Relaxed structures: amorphous Ge48Te29Se23

A learned potential made each cell by melting and quenching, and DFT then relaxed it at 0 K.

A cell of the glass, with its volume free (48 Ge, 23 Se and 29 Te atoms), relaxed in r2SCAN+rVV10:
100
Lattice="14.1464 0 0 0 14.1464 0 0 0 14.1464" pbc="T T T"
Se 4.024 3.278 0.059
Ge 10.698 7.785 0.237
Te 1.951 6.688 0.409
Te 10.918 14.111 0.661
Se 8.335 7.559 0.779
Ge 4.94 1.204 1.22
Te 0.755 13.694 1.165
Ge 13.625 11.218 1.413
Te 7.457 2.037 1.624
Te 12.33 5.029 1.645
Te 7.715 11.277 1.751
Ge 11.088 11.46 1.863
Ge 0.136 3.155 2.107
Ge 3.308 9.873 2.052
Ge 12.87 0.947 2.41
Ge 2.221 4.968 2.468
Ge 9.007 14.109 2.548
Te 5.03 5.132 2.64
Te 11.785 8.675 2.646
Te 4.431 12.182 2.877
Ge 8.492 8.955 3.08
Ge 2.374 13.673 3.3
Te 3.64 1.785 3.489
Te 0.917 10.354 3.595
Te 5.879 9.016 3.919
Se 9.983 1.818 4.086
Ge 12.815 6.477 4.094
Se 1.209 6.508 4.166
Ge 6.081 6.549 4.595
Te 8.685 6.189 4.738
Te 12.809 13.777 4.796
Ge 12.129 10.257 4.96
Ge 1.038 12.655 5.11
Ge 9.42 13.748 5.114
Se 6.803 13.779 5.427
Ge 1.112 4.236 5.64
Te 12.419 4.096 5.674
Te 9.487 10.406 5.666
Ge 9.189 3.736 6.119
Se 6.673 3.257 6.182
Ge 6.681 11.41 6.437
Te 4.32 6.096 6.496
Te 12.693 8.132 6.589
Te 3.882 10.625 6.573
Ge 1.314 7.69 6.784
Se 0.891 1.684 7.028
Ge 9.57 8.107 7.168
Ge 12.522 1.663 7.296
Ge 6.968 1.11 7.451
Se 9.531 1.119 7.593
Ge 2.023 12.263 7.568
Se 1.124 5.403 7.881
Se 12.944 11.631 7.995
Ge 5.348 4.217 8.14
Se 6.977 8.354 8.106
Te 3.912 14.077 8.148
Ge 12.708 5.326 8.241
Ge 10.044 11.747 8.42
Te 9.482 5.158 8.695
Ge 4.193 8.909 8.681
Se 7.389 12.003 8.869
Ge 12.698 13.846 9.038
Ge 1.982 1.352 9.09
Ge 6.975 6.093 9.294
Te 1.4 8.876 9.331
Se 12.597 3.059 9.571
Ge 12.991 9.921 9.73
Te 10.293 9.333 9.811
Ge 9.124 0.968 9.98
Ge 6.669 0.055 10.254
Ge 10.271 3.214 10.374
Te 2.556 3.533 10.356
Ge 7.299 9.765 10.367
Ge 1.706 11.996 10.417
Se 0.486 0.059 10.555
Se 4.746 10.549 10.57
Se 4.133 6.465 10.694
Te 10.809 13.287 10.842
Se 7.62 6.988 11.478
Te 6.657 2.981 11.56
Se 13.206 6.26 11.72
Ge 1.975 7.428 11.659
Se 13.639 11.301 11.69
Ge 4.168 2.31 11.977
Se 3.543 0.066 12.146
Ge 10.81 6.53 12.122
Ge 3.558 9.312 12.349
Ge 5.543 6.488 12.658
Te 7.384 13.12 12.732
Te 10.338 3.978 12.874
Ge 8.511 1.44 13.27
Te 10.718 10.349 13.511
Ge 0.305 9.684 13.588
Ge 7.901 9.801 13.628
Se 2.476 10.978 13.742
Se 0.414 2.928 13.812
Ge 14.023 5.269 13.77
Se 5.217 8.558 13.912
Ge 4.87 13.125 13.958
Ge 6.291 4.51 14.085

A cell of the glass, with its volume free (48 Ge, 23 Se and 29 Te atoms), relaxed in r2SCAN+rVV10:
100
Lattice="14.2891 0 0 0 14.2891 0 0 0 14.2891" pbc="T T T"
Ge 3.516 9.74 0.042
Ge 5.855 6.701 0.232
Ge 7.915 12.612 0.246
Ge 11.688 8.55 0.431
Se 1.658 8.333 0.65
Te 8.086 8.008 0.782
Ge 13.786 6.474 1.05
Ge 7.228 10.454 1.401
Ge 0.771 13.667 1.442
Ge 10.268 3.216 1.736
Se 8.413 4.857 1.76
Se 4.405 5.945 1.964
Se 4.787 10.537 1.959
Se 6.845 13.937 2.008
Se 10.657 13.431 2.262
Te 0.887 4.62 2.455
Ge 12.966 13.77 2.774
Ge 9.332 6.805 2.965
Te 2.566 13.662 3.291
Te 12.851 7.397 3.396
Se 12.566 1.69 3.63
Ge 12.64 4.641 3.679
Ge 4.171 8.724 3.795
Te 8.215 10.474 3.784
Ge 9.064 2.381 3.95
Se 1.814 9.681 3.902
Ge 5.668 5.276 3.968
Ge 7.827 13.035 4.019
Te 6.171 2.627 4.209
Ge 2.325 1.977 4.315
Se 13.381 12.113 4.431
Ge 9.909 0.012 4.504
Ge 0.883 6.365 4.582
Te 7.378 6.99 4.934
Ge 14.279 1.88 5.349
Te 5.779 13.863 5.504
Se 4.941 10.217 5.716
Se 9.948 3.736 5.842
Te 3.697 5.652 5.765
Ge 11.733 13.116 5.83
Ge 2.579 10.313 6.023
Te 13.816 4.42 6.175
Te 11.811 8.684 6.589
Se 2.948 1.579 6.723
Ge 6.581 3.291 6.783
Ge 8.253 5.153 7.095
Te 13.09 0.529 7.334
Ge 4.208 3.509 7.278
Ge 11.226 11.139 7.263
Te 2.133 12.555 7.27
Ge 6.938 0.938 7.463
Se 9.212 0.311 7.629
Te 8.639 10.909 7.677
Te 1.796 8.521 7.831
Ge 4.846 12.198 7.878
Ge 4.599 8.273 7.983
Ge 10.355 2.458 8.204
Ge 10.856 8.159 8.96
Ge 8.325 8.583 9.018
Se 12.748 11.621 9.047
Te 5.2 0.296 9.407
Te 11.68 5.711 9.537
Ge 1.828 10.772 9.528
Te 1.29 5.221 9.613
Te 8.134 3.342 9.691
Ge 3.668 4.079 9.651
Te 5.05 6.39 9.972
Te 4.566 10.313 9.976
Se 1.751 1.768 10.408
Ge 12.092 9.758 10.414
Ge 7.396 11.799 10.51
Te 12.22 2.025 11.003
Ge 9.256 5.437 11.053
Te 9.809 13.182 11.068
Te 0.088 8.883 11.406
Se 8.309 9.577 11.423
Ge 2.784 6.903 11.48
Ge 0.538 3.516 11.68
Ge 6.737 0.59 11.773
Ge 10.403 10.765 11.899
Ge 13.018 6.266 11.993
Ge 4.415 3.717 12.088
Ge 2.267 0.222 12.23
Se 13.716 12.93 12.166
Ge 10.535 3.597 12.358
Se 11.035 7.571 12.572
Se 6.23 12.567 12.745
Se 4.946 8.353 12.984
Te 6.677 4.674 13.081
Se 2.863 11.715 13.116
Se 2.699 4.963 13.152
Ge 12.704 0.621 13.301
Te 4.586 1.419 13.297
Ge 10.209 13.785 13.811
Te 8.964 1.942 13.874
Ge 14.029 9.53 14.018
Ge 0.603 11.881 13.965
Te 0.917 1.575 14.281
Te 12.288 4.227 14.277
Se 10.634 10.777 14.273

A cell of the glass, with its volume free (48 Ge, 23 Se and 29 Te atoms), relaxed in r2SCAN+rVV10:
100
Lattice="14.2359 0 0 0 14.2359 0 0 0 14.2359" pbc="T T T"
Ge 10.11 12.127 0.048
Ge 11.344 7.108 0.213
Ge 13.615 14.024 0.208
Ge 7.285 4.957 0.276
Ge 4.949 10.138 0.34
Te 0.985 1.772 0.369
Ge 7.562 12.283 0.485
Ge 8.207 1.177 0.85
Te 12.43 4.616 0.945
Ge 1.186 10.459 0.914
Ge 5.537 6.421 1.221
Te 3.694 4.481 1.54
Ge 11.648 10.704 1.576
Te 5.871 14.188 1.643
Se 7.143 10.222 1.72
Se 0.547 12.724 1.848
Se 7.917 3.382 1.955
Te 10.484 8.467 2.441
Se 2.045 7.694 2.477
Ge 0.159 2.85 2.864
Ge 13.55 7.693 2.898
Ge 5.231 2.685 3.077
Se 12.549 1.184 3.22
Te 9.428 13.497 3.214
Te 3.449 11.489 3.282
Ge 12.854 12.135 3.44
Te 5.932 7.632 3.509
Ge 2.111 5.451 3.576
Te 2.627 1.524 3.967
Se 14.027 9.94 3.996
Ge 6.93 13.122 3.991
Ge 5.964 10.731 4.099
Ge 2.249 9.267 4.425
Te 9.474 5.653 4.61
Ge 4.293 5.915 4.791
Ge 9.317 1.262 5.036
Se 5.639 3.995 5.108
Ge 13.227 0.89 5.477
Ge 3.16 13.52 5.491
Te 13.42 6.723 5.56
Ge 10.907 7.864 5.581
Ge 11.056 11.723 5.694
Te 0.449 12.977 5.848
Ge 10.585 3.461 5.901
Te 6.878 0.632 5.954
Se 14.009 3.026 6.081
Te 8.551 10.882 6.099
Ge 2.309 3.002 6.312
Te 11.06 0.071 6.852
Ge 8.053 5.779 6.93
Ge 6.349 7.947 7.005
Ge 0.037 9.01 7.039
Te 4.693 10.434 7
Se 4.284 6.533 7.168
Se 8.597 3.366 7.382
Ge 2.758 8.664 7.699
Se 2.355 1.007 7.829
Te 11.921 10.324 7.885
Te 10.208 6.944 8.183
Ge 7.967 11.062 8.668
Ge 13.221 12.557 8.814
Se 5.271 3.486 8.908
Te 1.525 11.542 8.881
Ge 12.158 4.053 9.032
Se 13.985 7.416 9.112
Ge 3.962 1.596 9.461
Se 0.388 3.768 9.511
Ge 9.024 8.956 9.459
Ge 5.578 10.437 9.587
Ge 8.52 2.227 9.758
Te 6.612 7.84 9.768
Se 5.077 13.778 9.844
Ge 1.831 6.096 9.93
Te 9.305 12.962 9.869
Se 3.308 8.496 10.255
Te 11.163 1.945 10.406
Se 0.406 0.5 10.7
Se 8.269 4.582 10.762
Ge 4.411 4.82 10.828
Ge 1.421 9.873 10.88
Se 12.786 11.529 11.176
Te 11.733 5.693 11.255
Ge 13.651 8.396 11.48
Ge 0.519 2.733 11.714
Se 9.903 9.189 11.687
Ge 10.332 11.529 11.817
Te 3.202 2.583 11.883
Ge 6.422 4.017 12.295
Ge 0.069 13.053 12.326
Ge 4.932 13.868 12.3
Te 7.166 1.472 12.513
Ge 10 4.037 12.544
Te 6.381 11.503 12.456
Te 1.282 6.522 12.646
Ge 13.589 4.72 12.839
Te 2.265 11.616 12.809
Se 5.087 7.825 13.609
Se 9.056 6.324 13.662
Te 11.074 0.35 14.163
Se 13.204 9.843 14.196

A cell of the glass, with its volume free (48 Ge, 23 Se and 29 Te atoms), relaxed in r2SCAN+rVV10:
100
Lattice="14.187 0 0 0 14.187 0 0 0 14.187" pbc="T T T"
Ge 5.801 5.905 0.094
Ge 8.057 7.268 0.243
Ge 0.187 1.124 0.471
Se 6.608 9.379 0.531
Se 11.949 13.222 0.529
Ge 8.435 1.059 0.59
Te 10.667 9.211 0.56
Ge 8.637 10.769 0.682
Te 1.902 3.392 0.794
Te 5.292 13.821 1.089
Ge 2.893 12.071 1.197
Se 0.412 10.563 1.425
Ge 10.635 0.628 1.825
Ge 4.369 3.509 1.847
Se 12.042 2.637 1.911
Se 4.43 5.893 2.098
Ge 13.379 12.421 2.241
Te 12.351 6.602 2.426
Ge 9.76 5.006 2.708
Se 8.186 6.948 2.685
Se 0.941 14.144 2.703
Te 8.041 2.748 2.768
Ge 1.364 7.531 2.769
Ge 5.809 10.591 2.835
Ge 10.299 8.397 3.176
Te 8.401 11.595 3.165
Se 3.324 9.018 3.358
Ge 5.568 2.316 3.808
Ge 9.888 14.094 4.138
Ge 12.739 2.966 4.159
Te 1.797 5.201 4.394
Te 11.863 12.112 4.403
Ge 0.427 1.353 4.664
Te 13.961 8.704 4.723
Ge 12.512 5.405 4.779
Se 6.55 9.064 4.901
Te 4.724 12.561 4.984
Se 6.033 4.416 5.108
Ge 6.713 0.28 5.158
Ge 4.353 8.078 5.261
Se 11.19 1.668 5.535
Te 10.029 5.452 5.481
Te 2.738 1.692 5.72
Ge 4.072 5.631 5.681
Ge 12.97 14.063 5.913
Se 1.086 12.334 6.017
Ge 0.109 6.33 6.295
Ge 6.484 11.077 6.374
Ge 1.126 10.036 6.554
Ge 8.787 12.117 6.746
Ge 8.024 2.729 6.895
Ge 3.085 13.478 7.128
Ge 3.333 9.127 7.227
Te 9.837 9.665 7.246
Se 6.282 1.01 7.442
Te 13.665 3.239 7.535
Se 6.856 6.988 7.616
Ge 3.37 5.175 8.025
Se 13.708 9.369 8.21
Te 11.828 13.14 8.153
Ge 7.065 4.734 8.346
Te 5.106 10.494 8.591
Ge 1.619 3.687 8.938
Ge 11.512 4.372 8.887
Te 9.72 2.1 9.116
Te 2.703 7.463 9.128
Ge 0.543 0.518 9.18
Se 4.983 4.081 9.36
Ge 13.475 11.395 9.351
Te 8.161 12.506 9.428
Se 2.665 1.662 9.629
Ge 5.752 7.863 9.693
Ge 9.647 10.382 9.72
Te 11.81 7.112 10.023
Te 1.559 12.31 10.091
Ge 10.96 0.021 10.621
Se 7.834 5.065 10.729
Se 0.926 4.784 10.943
Ge 12.888 3.854 11.022
Ge 7.866 2.555 11.077
Te 5.098 13.851 11.142
Te 8.274 8.742 11.287
Te 11.782 11.004 11.301
Te 13.333 1.215 11.482
Ge 9.713 6.495 11.474
Se 0.711 8.303 12.202
Te 4.093 6.494 12.392
Ge 3.447 3.267 12.668
Ge 12.586 7.476 12.665
Ge 0.601 10.829 12.918
Te 8.701 12.486 12.902
Te 9.782 2.651 12.98
Te 3.321 10.433 13.136
Ge 5.96 12.192 13.082
Ge 3.896 0.716 13.204
Se 12.665 4.925 13.248
Se 1.777 13.601 13.579
Ge 10.184 5.26 13.788
Se 5.742 3.391 13.984
Ge 2.464 7.923 14.037

A cell of the glass, with its volume free (48 Ge, 23 Se and 29 Te atoms), relaxed in r2SCAN+rVV10:
100
Lattice="14.0954 0 0 0 14.0954 0 0 0 14.0954" pbc="T T T"
Te 2.173 1.716 0.436
Te 5.668 4.536 0.449
Se 12.126 3.699 0.691
Se 4.98 13.166 0.669
Se 11.171 13.458 0.67
Se 9.077 6.218 0.93
Te 8.556 1.925 1.045
Ge 11.496 5.953 1.17
Te 1.127 12.405 1.335
Ge 3.818 8.5 1.438
Te 6.548 8.714 1.511
Te 0.722 7.482 1.944
Se 11.847 9.626 1.965
Ge 3.075 3.859 2.079
Ge 12.686 0.51 2.382
Ge 10.89 2.43 2.392
Ge 6.844 6.135 2.6
Ge 0.783 10.083 2.636
Ge 8.036 13.27 2.683
Se 3.261 10.391 2.996
Ge 12.347 7.449 3.078
Se 9.001 10.982 3.186
Te 0.528 3.61 3.539
Te 4.031 6.506 3.491
Ge 3.658 13.839 3.587
Te 4.509 2.413 3.885
Se 12.28 12.683 3.922
Se 10.488 4.215 4.008
Ge 7.106 9.518 4.103
Te 5.961 12.643 4.266
Ge 8.11 3.228 4.395
Ge 1.485 6.152 4.543
Se 8.638 7.49 4.581
Te 9.127 0.673 4.834
Ge 0.294 10.454 5.071
Ge 4.126 9.114 5.234
Ge 10.254 11.808 5.309
Ge 2.199 2.472 5.5
Ge 12.468 3.185 5.493
Ge 5.29 5.127 5.824
Ge 12.995 0.035 5.913
Ge 6.592 0.688 5.965
Se 1.629 8.614 6.002
Te 12.045 9.644 5.97
Ge 3.223 13.193 6.129
Ge 0.851 12.55 6.34
Te 12.828 5.572 6.824
Se 7.414 3.645 6.859
Te 2.797 4.764 6.851
Ge 8.009 7.706 6.857
Se 8.418 10.061 7.203
Te 4.465 11.119 7.266
Te 5.475 7.344 7.414
Se 10.501 2.448 7.732
Se -0.001 2.086 7.848
Te 11.505 13.047 7.898
Te 3.733 0.954 7.992
Te 7.597 13.677 8.209
Ge 2.394 9.512 8.404
Ge 11.054 4.688 8.547
Se 0.785 11.51 8.525
Ge 12.511 10.553 8.612
Ge 9.095 6.298 8.673
Ge 8.16 2.229 8.848
Ge 0.558 4.292 9.056
Ge 12.133 1.338 9.395
Ge 1.484 0.671 9.531
Ge 8.763 9.893 9.615
Se 10.336 8.028 9.749
Ge 5.213 13.252 9.75
Te 0.157 7.835 9.893
Ge 2.499 6.476 10.136
Ge 6.409 8.998 10.428
Se 5.311 4.964 10.63
Ge 7.568 5.665 10.604
Se 2.26 2.743 10.691
Te 12.372 4.133 10.755
Te 3.703 8.851 11.071
Ge 10.383 11.389 11.089
Te 9.552 14.02 11.223
Te 5.905 1.234 11.593
Te 2.588 12.677 11.679
Se 8.948 4.043 11.762
Te 6.362 11.28 11.914
Se 7.475 7.513 12.136
Te 13.223 10.772 12.114
Se 13.481 0.53 12.217
Ge 0.682 3.052 12.572
Ge 4.981 6.503 12.624
Ge 0.553 7.888 12.648
Te 2.097 5.622 12.797
Te 11.978 6.945 12.818
Ge 11.108 1.312 13.024
Ge 3.881 0.34 13.086
Se 9.469 10.398 13.168
Ge 7.467 13.618 13.163
Ge 4.097 11.092 13.426
Ge 11.542 9.394 13.702
Ge 13.284 12.812 13.732
Ge 8.196 4.233 13.991

A cell of the glass, with its volume free (48 Ge, 23 Se and 29 Te atoms), relaxed in r2SCAN+rVV10:
100
Lattice="14.2284 0 0 0 14.2284 0 0 0 14.2284" pbc="T T T"
Se 8.804 10.689 0.042
Se 12.557 11.018 0.153
Ge 1.42 12.557 0.47
Ge 11.543 0.297 0.635
Ge 3.081 8.589 0.568
Ge 7.967 13.682 0.57
Se 3.287 13.946 0.812
Ge 2.055 3.015 1.065
Te 7.429 2.129 1.189
Se 10.562 7.425 1.194
Se 11.226 2.499 1.473
Te 0.132 4.872 1.722
Se 1.016 9 1.931
Ge 10.849 10.577 1.975
Te 5.296 9.68 2.182
Se 10.425 13.175 2.289
Ge 0.972 11.364 2.612
Te 6.917 5.536 2.691
Te 0.047 0.62 2.78
Te 2.849 6.543 3.146
Ge 2.79 0.438 3.155
Ge 9.373 6.607 3.185
Ge 5.234 7.45 3.545
Te 6.974 12.522 3.535
Ge 13.448 3.109 3.641
Ge 11.253 4.962 3.838
Ge 3.43 4.027 3.958
Te 13.058 10.899 4.024
Se 2.677 12.283 4.135
Te 5.641 1.94 4.399
Ge 12.095 13.484 4.4
Te 12.963 6.982 4.513
Te 8.847 8.763 4.537
Ge 4.976 11.023 4.493
Se 10.032 1.632 4.64
Ge 7.09 4.131 5.257
Te 1.242 3.421 5.488
Ge 6.768 14.131 5.573
Te 1.796 9.225 5.82
Se 4.83 4.97 6.022
Ge 5.306 7.342 6.009
Se 10.311 4.708 6.139
Te 10.131 12.095 6.063
Ge 9.113 0.276 6.34
Ge 11.69 2.555 6.32
Ge 0.749 6.01 6.266
Ge 11.291 7.078 6.736
Ge 7.671 7.672 6.675
Te 13.932 13.357 6.976
Te 3.164 0.37 7.175
Ge 5.259 13.013 7.301
Ge 0.437 10.82 7.426
Ge 3.684 8.565 7.479
Se 7.439 9.995 7.511
Te 12.323 9.801 8
Ge 5.138 10.553 8.095
Te 13.075 5.684 8.272
Ge 11.541 12.702 8.312
Te 10.33 1.299 8.445
Se 7.469 4.249 8.543
Ge 8.887 6.256 8.506
Te 2.916 4.677 8.787
Ge 4.71 1.806 9.057
Te 0.151 2.253 9.143
Se 6.549 14.119 9.092
Ge 1.276 13.952 9.304
Ge 2.62 7.203 9.373
Ge 9.18 9.325 9.646
Se 1.491 10.716 9.559
Ge 0.151 7.39 9.822
Se 7.347 7.612 10.04
Ge 5.823 4.314 10.407
Se 8.792 11.685 10.428
Ge 13.571 9.717 10.462
Se 4.954 10.761 10.483
Ge 6.567 12.416 10.857
Ge 12.542 1.633 10.978
Ge 1.889 3.479 11.073
Te 3.317 0.917 11.166
Te 13.218 13.232 11.277
Se 3.732 7.619 11.433
Se 6.943 2.232 11.495
Ge 7.437 5.87 11.797
Te 0.033 5.754 11.856
Se 10.525 8.443 11.933
Te 9.884 4.763 12.331
Ge 10.641 11.025 12.493
Te 9.9 0.234 12.722
Te 2.12 10.634 13.043
Ge 2.23 6.642 13.143
Se 5.972 13.134 13.06
Ge 5.19 1.437 13.166
Te 0.191 2.117 13.212
Ge 8.668 2.583 13.168
Te 3.638 4.381 13.579
Se 6.927 7.403 13.63
Ge 9.07 8.358 13.838
Ge 14.086 9.089 13.827
Ge 13.721 13.858 13.806
Ge 12.497 3.919 14.105
